Relaxed structures from a DFT study of Mo on Si's site in free-standing monolayer MoSi2N4

They can include metastable forms and reference structures, such as a clean host or a free molecule. Learned potentials proposed many of the starting structures, and made any amorphous part.

A slab (Mo37N144Si71, charge +1, net moment 1 μB), relaxed in HSE06:
252
Lattice="17.2989 0 0 -8.6494 14.9813 0 0 0 23" pbc="T T F"
N 1.44 0.834 7.996
N 4.323 0.833 7.989
N 7.207 0.833 7.983
N 10.092 0.833 7.983
N 12.976 0.833 7.988
N 15.858 0.834 7.996
N 0 3.328 7.993
N 2.883 3.328 7.988
N 5.765 3.329 7.983
N 8.649 3.329 7.979
N 11.533 3.329 7.983
N 14.416 3.329 7.988
N -1.442 5.825 7.984
N 1.441 5.825 7.984
N 4.324 5.825 7.982
N 7.208 5.826 7.977
N 10.091 5.826 7.977
N 12.974 5.825 7.982
N -2.883 8.323 7.981
N 0 8.323 7.982
N 2.883 8.323 7.98
N 5.766 8.323 7.978
N 8.649 8.324 7.977
N 11.532 8.323 7.979
N -4.326 10.822 7.982
N -1.442 10.821 7.982
N 1.442 10.821 7.982
N 4.326 10.822 7.982
N 7.209 10.822 7.983
N 10.09 10.822 7.983
N -5.769 13.32 7.99
N -2.885 13.319 7.985
N 0 13.318 7.983
N 2.885 13.318 7.985
N 5.768 13.32 7.99
N 8.649 13.32 7.991
Si 0 1.666 8.485
Si 2.884 1.666 8.478
Si 5.767 1.665 8.474
Si 8.649 1.665 8.471
Si 11.532 1.665 8.474
Si 14.414 1.666 8.478
Si -1.443 4.163 8.474
Si 1.443 4.162 8.474
Si 4.326 4.162 8.473
Si 7.208 4.162 8.469
Si 10.09 4.162 8.469
Si 12.973 4.162 8.474
Si -2.884 6.659 8.471
Si 0 6.659 8.472
Si 2.884 6.659 8.47
Si 5.767 6.659 8.468
Si 8.649 6.659 8.467
Si 11.531 6.659 8.468
Si -4.326 9.156 8.469
Si -1.442 9.156 8.471
Si 1.442 9.156 8.471
Si 4.325 9.156 8.469
Si 7.208 9.155 8.468
Si 10.09 9.155 8.469
Si -5.767 11.653 8.474
Si -2.884 11.653 8.473
Si 0 11.653 8.472
Si 2.883 11.653 8.473
Si 5.767 11.652 8.473
Si 8.649 11.652 8.475
Si -7.209 14.15 8.48
Si -4.325 14.15 8.478
Si -1.442 14.15 8.473
Si 1.442 14.15 8.473
Si 4.325 14.15 8.477
Si 7.208 14.15 8.479
N -0.001 1.666 10.227
N 2.884 1.666 10.22
N 5.765 1.666 10.213
N 8.649 1.665 10.208
N 11.533 1.666 10.213
N 14.414 1.666 10.219
N -1.446 4.162 10.214
N 1.445 4.162 10.214
N 4.325 4.16 10.213
N 7.208 4.162 10.207
N 10.091 4.162 10.207
N 12.974 4.16 10.213
N -2.885 6.659 10.209
N 0 6.658 10.211
N 2.885 6.659 10.209
N 5.768 6.658 10.206
N 8.649 6.658 10.205
N 11.531 6.658 10.206
N -4.326 9.156 10.207
N -1.442 9.155 10.209
N 1.442 9.155 10.209
N 4.326 9.156 10.206
N 7.209 9.155 10.206
N 10.09 9.155 10.206
N -5.768 11.654 10.212
N -2.884 11.653 10.21
N 0 11.653 10.21
N 2.884 11.653 10.21
N 5.768 11.653 10.212
N 8.65 11.655 10.214
N -1.443 14.15 10.211
N 1.442 14.15 10.211
N -7.213 14.151 10.222
N -4.327 14.151 10.216
N 4.327 14.151 10.216
N 7.213 14.151 10.221
Mo 5.768 0 11.444
Mo 8.649 0.001 11.44
Mo 11.531 0 11.443
Mo 1.454 2.504 11.448
Mo 4.329 2.497 11.449
Mo 7.21 2.499 11.438
Mo 10.089 2.499 11.438
Mo 12.969 2.497 11.449
Mo 15.843 2.504 11.448
Mo 0 4.997 11.441
Mo 2.888 4.999 11.443
Mo 5.769 4.995 11.439
Mo 8.649 4.995 11.437
Mo 11.53 4.995 11.439
Mo 14.411 4.999 11.443
Mo -1.443 7.493 11.44
Mo 1.443 7.493 11.44
Mo 4.328 7.492 11.436
Mo 7.209 7.49 11.436
Mo 10.09 7.49 11.436
Mo 12.971 7.492 11.436
Mo -2.884 9.988 11.439
Mo 0 9.988 11.44
Mo 2.884 9.988 11.439
Mo 5.767 9.985 11.437
Mo 8.649 9.986 11.439
Mo 11.531 9.985 11.437
Mo -7.207 12.482 11.448
Mo -4.324 12.483 11.443
Mo -1.442 12.484 11.441
Mo 1.441 12.484 11.441
Mo 4.324 12.483 11.443
Mo 7.206 12.481 11.447
Mo 2.885 0 11.451
Mo 14.414 0 11.45
Mo 8.649 14.974 11.457
N -0.003 1.693 12.686
N 2.886 1.66 12.694
N 5.775 1.667 12.673
N 8.649 1.667 12.669
N 11.524 1.667 12.673
N 14.412 1.661 12.693
N -1.443 4.169 12.676
N 1.443 4.169 12.674
N 4.329 4.165 12.675
N 7.21 4.163 12.669
N 10.089 4.163 12.669
N 12.97 4.165 12.675
N -2.89 6.665 12.67
N 0 6.66 12.673
N 2.889 6.665 12.669
N 5.769 6.659 12.668
N 8.649 6.658 12.668
N 11.53 6.659 12.668
N -4.327 9.154 12.668
N -1.443 9.156 12.671
N 1.443 9.156 12.671
N 4.327 9.154 12.667
N 7.209 9.153 12.668
N 10.09 9.153 12.668
N -5.764 11.644 12.671
N 5.764 11.644 12.671
N 8.649 11.647 12.675
N -2.883 11.65 12.672
N 0 11.652 12.671
N 2.883 11.65 12.672
N -7.202 14.148 12.686
N -4.322 14.148 12.678
N -1.44 14.149 12.673
N 1.44 14.149 12.673
N 4.322 14.148 12.678
N 7.202 14.147 12.683
Si 2.955 1.659 14.428
Si 5.795 1.665 14.407
Si 8.649 1.666 14.404
Si 11.503 1.665 14.407
Si 14.342 1.661 14.426
Si -1.498 4.233 14.398
Si 1.499 4.234 14.395
Si 4.344 4.17 14.409
Si 7.214 4.165 14.404
Si 10.085 4.165 14.405
Si 12.955 4.17 14.409
Si -2.902 6.685 14.404
Si 0 6.681 14.407
Si 2.902 6.685 14.404
Si 5.773 6.661 14.403
Si 8.649 6.658 14.403
Si 11.525 6.661 14.404
Si 7.209 9.148 14.404
Si 10.09 9.148 14.404
Si -4.327 9.154 14.403
Si -1.443 9.162 14.406
Si 1.443 9.162 14.406
Si 4.327 9.154 14.402
Si -5.753 11.625 14.406
Si -2.877 11.647 14.408
Si 2.877 11.647 14.408
Si 5.753 11.624 14.405
Si 8.65 11.633 14.409
Si 0 11.651 14.407
Si -7.168 14.083 14.415
Si -4.304 14.136 14.413
Si -1.435 14.145 14.408
Si 1.435 14.145 14.408
Si 4.304 14.136 14.413
Si 7.169 14.079 14.41
Mo -0.002 1.668 14.544
N 4.374 0.822 14.912
N 7.221 0.828 14.902
N 10.078 0.828 14.903
N 12.925 0.822 14.912
N 2.893 3.334 14.909
N 5.776 3.33 14.901
N 8.649 3.329 14.898
N 11.523 3.329 14.902
N 14.406 3.333 14.91
N 0.002 3.495 14.923
N 4.331 5.832 14.9
N 7.21 5.827 14.898
N 10.089 5.827 14.898
N 12.968 5.832 14.9
N -1.459 5.871 14.906
N 1.459 5.871 14.905
N -2.887 8.336 14.901
N 0 8.335 14.902
N 2.887 8.336 14.901
N 5.767 8.322 14.897
N 8.649 8.32 14.898
N 11.532 8.322 14.897
N -4.315 10.809 14.901
N -1.439 10.82 14.901
N 1.439 10.82 14.901
N 4.315 10.809 14.901
N 7.205 10.811 14.9
N 10.094 10.811 14.9
N -5.734 13.277 14.909
N -2.87 13.308 14.904
N 0 13.313 14.902
N 2.87 13.308 14.904
N 5.734 13.277 14.908
N 8.649 13.307 14.905
N 1.593 0.737 15.023
N 15.706 0.736 15.009

A slab (Mo37N144Si71, net moment 2 μB), relaxed in HSE06:
252
Lattice="17.2989 0 0 -8.6494 14.9813 0 0 0 23" pbc="T T F"
N 1.442 0.832 7.979
N 4.323 0.832 7.977
N 7.207 0.832 7.971
N 10.092 0.832 7.971
N 12.975 0.832 7.977
N 15.856 0.832 7.979
N 0 3.33 7.979
N 2.881 3.328 7.98
N 5.764 3.329 7.972
N 8.649 3.329 7.967
N 11.534 3.329 7.972
N 14.417 3.328 7.98
N -1.441 5.825 7.977
N 1.441 5.825 7.977
N 4.323 5.825 7.972
N 7.207 5.826 7.965
N 10.091 5.826 7.965
N 12.975 5.824 7.972
N -2.883 8.322 7.971
N 0 8.321 7.974
N 2.882 8.322 7.971
N 5.766 8.323 7.967
N 8.649 8.323 7.965
N 11.533 8.323 7.967
N -4.325 10.821 7.971
N -1.442 10.82 7.972
N 1.442 10.82 7.972
N 4.325 10.821 7.971
N 7.208 10.822 7.972
N 10.09 10.822 7.972
N -5.767 13.318 7.977
N -2.885 13.318 7.974
N 0 13.317 7.972
N 2.884 13.318 7.974
N 5.767 13.318 7.977
N 8.649 13.319 7.98
Si 0 1.665 8.473
Si 2.883 1.664 8.476
Si 5.766 1.665 8.47
Si 8.649 1.665 8.465
Si 11.533 1.665 8.47
Si 14.415 1.664 8.476
Si -1.441 4.162 8.476
Si 1.441 4.162 8.476
Si 4.324 4.161 8.473
Si 7.208 4.162 8.464
Si 10.091 4.162 8.464
Si 12.975 4.161 8.473
Si -2.883 6.658 8.47
Si 0 6.658 8.475
Si 2.883 6.658 8.47
Si 5.766 6.658 8.464
Si 8.649 6.658 8.461
Si 11.532 6.658 8.464
Si -4.325 9.155 8.465
Si -1.442 9.155 8.469
Si 1.441 9.155 8.469
Si 4.325 9.155 8.465
Si 7.208 9.155 8.464
Si 10.091 9.155 8.464
Si -5.767 11.653 8.47
Si -2.884 11.652 8.469
Si 0 11.652 8.469
Si 2.883 11.652 8.469
Si 5.766 11.653 8.47
Si 8.649 11.653 8.473
Si -7.207 14.149 8.476
Si -4.325 14.149 8.475
Si -1.442 14.149 8.469
Si 1.442 14.149 8.469
Si 4.325 14.149 8.475
Si 7.207 14.149 8.476
N 0 1.665 10.204
N 2.886 1.664 10.212
N 5.765 1.665 10.205
N 8.649 1.665 10.199
N 11.534 1.665 10.204
N 14.412 1.664 10.212
N -1.443 4.165 10.212
N 1.443 4.165 10.212
N 4.322 4.16 10.208
N 7.207 4.163 10.198
N 10.092 4.162 10.198
N 12.976 4.16 10.208
N -2.883 6.657 10.204
N 0 6.656 10.21
N 2.883 6.657 10.204
N 5.767 6.657 10.198
N 8.649 6.658 10.195
N 11.532 6.657 10.198
N -4.325 9.155 10.199
N -1.441 9.155 10.203
N 1.441 9.155 10.203
N 4.325 9.155 10.199
N 7.209 9.155 10.197
N 10.09 9.155 10.198
N -5.767 11.653 10.204
N -2.884 11.653 10.203
N 0 11.652 10.203
N 2.883 11.653 10.203
N 5.767 11.653 10.204
N 8.649 11.655 10.208
N -7.206 14.146 10.212
N -1.442 14.149 10.203
N 1.442 14.149 10.203
N 7.206 14.147 10.212
N -4.327 14.15 10.21
N 4.327 14.15 10.209
Mo 2.884 0 11.448
Mo 5.768 0 11.436
Mo 8.649 0.001 11.432
Mo 11.531 0 11.436
Mo 14.415 0 11.448
Mo 1.453 2.504 11.437
Mo 4.328 2.497 11.443
Mo 7.209 2.499 11.429
Mo 10.089 2.499 11.429
Mo 12.971 2.496 11.443
Mo 15.846 2.504 11.437
Mo -2.884 4.997 11.442
Mo 0 4.994 11.448
Mo 2.884 4.997 11.443
Mo 5.767 4.994 11.431
Mo 8.649 4.995 11.427
Mo 11.532 4.994 11.431
Mo -1.443 7.492 11.436
Mo 1.442 7.492 11.436
Mo 4.327 7.491 11.429
Mo 7.209 7.49 11.427
Mo 10.09 7.49 11.427
Mo 12.972 7.491 11.429
Mo -2.884 9.987 11.432
Mo 0 9.988 11.434
Mo 2.883 9.987 11.432
Mo 5.767 9.985 11.429
Mo 8.649 9.986 11.431
Mo 11.532 9.985 11.429
Mo -7.206 12.482 11.442
Mo -4.324 12.483 11.436
Mo -1.442 12.484 11.434
Mo 1.441 12.484 11.434
Mo 4.324 12.483 11.436
Mo 7.206 12.482 11.442
Mo 8.65 14.968 11.437
N 0 1.665 12.606
N 2.888 1.663 12.687
N 5.777 1.668 12.663
N 8.649 1.668 12.659
N 11.522 1.668 12.663
N 14.41 1.662 12.688
N -1.442 4.167 12.687
N 1.442 4.167 12.687
N 4.329 4.164 12.668
N 7.21 4.164 12.659
N 10.089 4.164 12.659
N 12.969 4.164 12.668
N -2.891 6.666 12.663
N 0 6.663 12.672
N 2.891 6.666 12.663
N 5.769 6.659 12.659
N 8.649 6.658 12.658
N 11.529 6.659 12.659
N -4.328 9.154 12.659
N -1.443 9.157 12.665
N 1.443 9.157 12.665
N 4.327 9.154 12.659
N 7.209 9.152 12.659
N 10.09 9.152 12.659
N -5.764 11.642 12.663
N 5.763 11.642 12.663
N 8.649 11.647 12.668
N -2.883 11.65 12.665
N 0 11.652 12.665
N 2.882 11.65 12.665
N -7.203 14.146 12.687
N -4.321 14.147 12.672
N -1.44 14.15 12.665
N 1.439 14.15 12.665
N 4.321 14.147 12.672
N 7.203 14.146 12.687
Si 2.942 1.652 14.435
Si 5.794 1.666 14.397
Si 8.649 1.667 14.394
Si 11.504 1.666 14.397
Si 14.356 1.651 14.435
Si -1.46 4.219 14.435
Si 1.46 4.219 14.435
Si 4.332 4.166 14.403
Si 7.211 4.165 14.394
Si 10.088 4.165 14.394
Si 12.967 4.165 14.403
Si -2.899 6.682 14.397
Si 0 6.679 14.409
Si 2.898 6.682 14.397
Si 5.771 6.659 14.394
Si 8.649 6.658 14.392
Si 11.528 6.659 14.394
Si -4.327 9.154 14.393
Si -1.443 9.162 14.4
Si 1.443 9.162 14.4
Si 4.326 9.154 14.393
Si 7.209 9.15 14.394
Si 10.089 9.15 14.394
Si -5.754 11.627 14.397
Si -2.878 11.648 14.4
Si 2.878 11.648 14.4
Si 5.753 11.627 14.397
Si 8.649 11.644 14.403
Si 0 11.652 14.4
Si -7.167 14.105 14.435
Si -4.307 14.139 14.409
Si -1.436 14.147 14.4
Si 1.435 14.147 14.4
Si 4.307 14.139 14.409
Si 7.166 14.105 14.435
Mo -0.002 1.665 14.468
N 4.384 0.823 14.904
N 7.223 0.83 14.896
N 10.075 0.83 14.896
N 12.914 0.822 14.905
N 2.893 3.335 14.909
N 5.775 3.332 14.894
N 8.649 3.331 14.891
N 11.524 3.332 14.894
N 14.406 3.334 14.909
N 4.331 5.833 14.894
N 7.211 5.828 14.891
N 10.088 5.828 14.891
N 12.967 5.832 14.893
N -1.463 5.883 14.904
N 1.463 5.883 14.904
N -2.889 8.338 14.896
N 0 8.34 14.899
N 2.889 8.338 14.896
N 5.768 8.322 14.89
N 8.649 8.32 14.891
N 11.531 8.322 14.89
N -4.315 10.808 14.896
N -1.439 10.822 14.898
N 1.439 10.822 14.898
N 4.315 10.808 14.896
N 7.205 10.811 14.893
N 10.093 10.811 14.893
N -5.728 13.27 14.904
N -2.868 13.308 14.9
N 0 13.314 14.898
N 2.868 13.308 14.9
N 5.727 13.27 14.904
N 8.649 13.306 14.909
N 1.627 0.725 15.034
N 15.67 0.724 15.035
N 0 3.544 15.035

A slab (Mo37N144Si71, charge +2), relaxed in HSE06:
252
Lattice="17.2989 0 0 -8.6494 14.9813 0 0 0 23" pbc="T T F"
N 1.439 0.834 8.038
N 4.322 0.834 8.031
N 7.206 0.833 8.027
N 10.092 0.833 8.027
N 12.976 0.834 8.031
N 15.859 0.834 8.038
N 0 3.327 8.038
N 2.882 3.329 8.029
N 5.765 3.33 8.027
N 8.649 3.33 8.024
N 11.533 3.33 8.027
N 14.416 3.329 8.029
N -1.442 5.824 8.031
N 1.441 5.824 8.031
N 4.324 5.826 8.027
N 7.207 5.826 8.023
N 10.091 5.826 8.023
N 12.974 5.826 8.027
N -2.884 8.322 8.026
N 0 8.322 8.028
N 2.883 8.322 8.027
N 5.766 8.323 8.024
N 8.649 8.323 8.022
N 11.532 8.323 8.024
N -4.326 10.821 8.026
N -1.442 10.82 8.027
N 1.442 10.82 8.027
N 4.325 10.821 8.026
N 7.208 10.821 8.027
N 10.09 10.821 8.027
N -5.768 13.318 8.031
N -2.885 13.318 8.028
N 0 13.318 8.027
N 2.884 13.318 8.028
N 5.768 13.318 8.031
N 8.649 13.317 8.029
Si 0 1.665 8.521
Si 2.884 1.666 8.508
Si 5.767 1.666 8.509
Si 8.649 1.666 8.507
Si 11.531 1.666 8.509
Si 14.414 1.666 8.508
Si -1.444 4.162 8.508
Si 1.443 4.162 8.508
Si 4.326 4.163 8.509
Si 7.208 4.163 8.507
Si 10.09 4.163 8.507
Si 12.972 4.163 8.509
Si -2.885 6.659 8.509
Si 0 6.66 8.51
Si 2.884 6.659 8.509
Si 5.767 6.659 8.507
Si 8.649 6.659 8.505
Si 11.531 6.659 8.507
Si -4.326 9.155 8.507
Si -1.442 9.156 8.509
Si 1.441 9.156 8.509
Si 4.325 9.155 8.507
Si 7.208 9.154 8.507
Si 10.09 9.154 8.507
Si -5.767 11.651 8.509
Si -2.884 11.652 8.509
Si 0 11.653 8.51
Si 2.883 11.652 8.509
Si 5.766 11.651 8.509
Si 8.649 11.65 8.509
Si -7.209 14.148 8.508
Si -4.325 14.149 8.51
Si -1.442 14.15 8.509
Si 1.441 14.15 8.509
Si 4.324 14.149 8.51
Si 7.208 14.148 8.508
N 8.649 1.666 10.249
N 7.207 4.163 10.248
N 10.091 4.163 10.248
N 5.767 6.658 10.248
N 8.649 6.659 10.247
N 11.531 6.658 10.248
N -4.326 9.155 10.249
N 4.325 9.155 10.249
N 7.209 9.155 10.248
N 10.089 9.155 10.248
N 0 1.665 10.271
N 2.881 1.672 10.255
N 5.765 1.667 10.252
N 11.533 1.667 10.252
N 14.417 1.672 10.255
N -1.447 4.157 10.255
N 1.446 4.157 10.255
N 4.324 4.162 10.253
N 12.974 4.162 10.253
N -2.885 6.657 10.252
N 0 6.656 10.253
N 2.884 6.657 10.252
N -1.442 9.154 10.25
N 1.441 9.154 10.25
N -5.769 11.652 10.252
N -2.885 11.653 10.25
N 0 11.653 10.25
N 2.884 11.653 10.25
N 5.768 11.652 10.252
N 8.649 11.653 10.253
N -7.215 14.148 10.255
N 7.214 14.148 10.255
N -4.328 14.151 10.253
N -1.443 14.15 10.251
N 1.442 14.15 10.251
N 4.327 14.151 10.253
Mo 2.884 0 11.481
Mo 5.768 0.001 11.482
Mo 8.649 0.001 11.48
Mo 11.53 0.001 11.482
Mo 14.414 0 11.481
Mo 1.454 2.505 11.489
Mo 4.331 2.499 11.486
Mo 7.21 2.499 11.479
Mo 10.088 2.499 11.479
Mo 12.967 2.499 11.486
Mo 15.844 2.505 11.489
Mo 0 4.995 11.481
Mo 2.888 4.999 11.486
Mo 5.769 4.996 11.48
Mo 8.649 4.996 11.478
Mo 11.529 4.996 11.48
Mo 14.41 4.999 11.486
Mo -1.443 7.492 11.482
Mo 1.442 7.492 11.482
Mo 4.327 7.492 11.479
Mo 7.209 7.49 11.478
Mo 10.089 7.49 11.478
Mo 12.971 7.492 11.479
Mo -2.884 9.988 11.48
Mo 0 9.988 11.48
Mo 2.883 9.988 11.48
Mo 5.766 9.985 11.479
Mo 8.649 9.985 11.48
Mo 11.531 9.985 11.479
Mo -4.325 12.483 11.482
Mo -1.442 12.485 11.48
Mo 1.441 12.485 11.48
Mo 4.324 12.483 11.482
Mo 7.206 12.478 11.486
Mo 10.092 12.478 11.486
Mo 8.649 14.967 11.489
N 2.882 1.66 12.718
N 5.773 1.666 12.713
N 8.649 1.667 12.71
N 11.525 1.666 12.713
N 14.416 1.66 12.718
N -1.437 4.164 12.718
N 1.436 4.164 12.718
N 4.329 4.165 12.716
N 7.209 4.164 12.711
N 10.089 4.164 12.711
N 12.969 4.165 12.716
N -2.888 6.664 12.713
N 0 6.657 12.714
N 2.887 6.664 12.713
N 5.768 6.659 12.711
N 8.649 6.659 12.71
N 11.53 6.659 12.711
N -4.327 9.155 12.71
N -1.443 9.156 12.712
N 1.442 9.156 12.712
N 4.326 9.155 12.71
N 7.208 9.153 12.711
N 10.09 9.153 12.711
N -5.764 11.646 12.713
N 5.764 11.646 12.713
N 8.649 11.647 12.716
N -2.884 11.652 12.712
N 0 11.653 12.711
N 2.883 11.652 12.712
N -7.204 14.153 12.718
N -4.327 14.15 12.714
N -1.442 14.15 12.712
N 1.441 14.15 12.712
N 4.326 14.15 12.714
N 7.203 14.153 12.718
N 0 1.665 12.781
Si 2.985 1.686 14.431
Si 5.8 1.668 14.448
Si 8.649 1.667 14.446
Si 11.498 1.668 14.448
Si 14.313 1.686 14.431
Si -1.511 4.24 14.431
Si 1.51 4.24 14.431
Si 7.216 4.167 14.448
Si 10.082 4.167 14.447
Si -2.903 6.687 14.448
Si 0 6.685 14.447
Si 2.902 6.687 14.448
Si 5.775 6.664 14.447
Si 8.649 6.659 14.447
Si 11.523 6.664 14.447
Si 7.208 9.145 14.447
Si 10.09 9.145 14.447
Si -4.327 9.155 14.446
Si -1.443 9.164 14.449
Si 1.442 9.164 14.448
Si 4.326 9.155 14.446
Si -5.752 11.621 14.448
Si -2.877 11.648 14.449
Si 2.876 11.648 14.448
Si 5.751 11.621 14.448
Si -0.001 11.653 14.448
Si -7.175 14.051 14.431
Si -4.302 14.136 14.447
Si -1.434 14.146 14.449
Si 1.433 14.146 14.449
Si 4.301 14.136 14.447
Si 7.174 14.051 14.431
Si 4.354 4.179 14.451
Si 12.944 4.179 14.45
Si 8.649 11.618 14.45
Mo -0.001 1.665 14.602
N 4.365 0.826 14.947
N 7.219 0.828 14.941
N 10.078 0.828 14.941
N 12.933 0.826 14.947
N 2.895 3.337 14.944
N 5.776 3.33 14.941
N 8.649 3.329 14.938
N 11.522 3.33 14.941
N 14.403 3.337 14.944
N 4.33 5.835 14.941
N 7.21 5.828 14.938
N 10.088 5.828 14.938
N 12.968 5.835 14.941
N -1.456 5.865 14.947
N 1.455 5.865 14.947
N -2.886 8.336 14.941
N -0.001 8.335 14.94
N 2.885 8.336 14.941
N 5.766 8.323 14.938
N 8.649 8.321 14.938
N 11.532 8.323 14.938
N -4.315 10.812 14.941
N -1.439 10.822 14.939
N 1.438 10.822 14.939
N 4.314 10.812 14.941
N 7.203 10.811 14.941
N 10.095 10.811 14.941
N -5.74 13.285 14.947
N -2.874 13.311 14.94
N -0.001 13.314 14.939
N 2.873 13.311 14.94
N 5.739 13.285 14.947
N 8.649 13.303 14.944
N 1.56 0.764 14.978
N 15.738 0.764 14.977
N 0 3.467 14.977
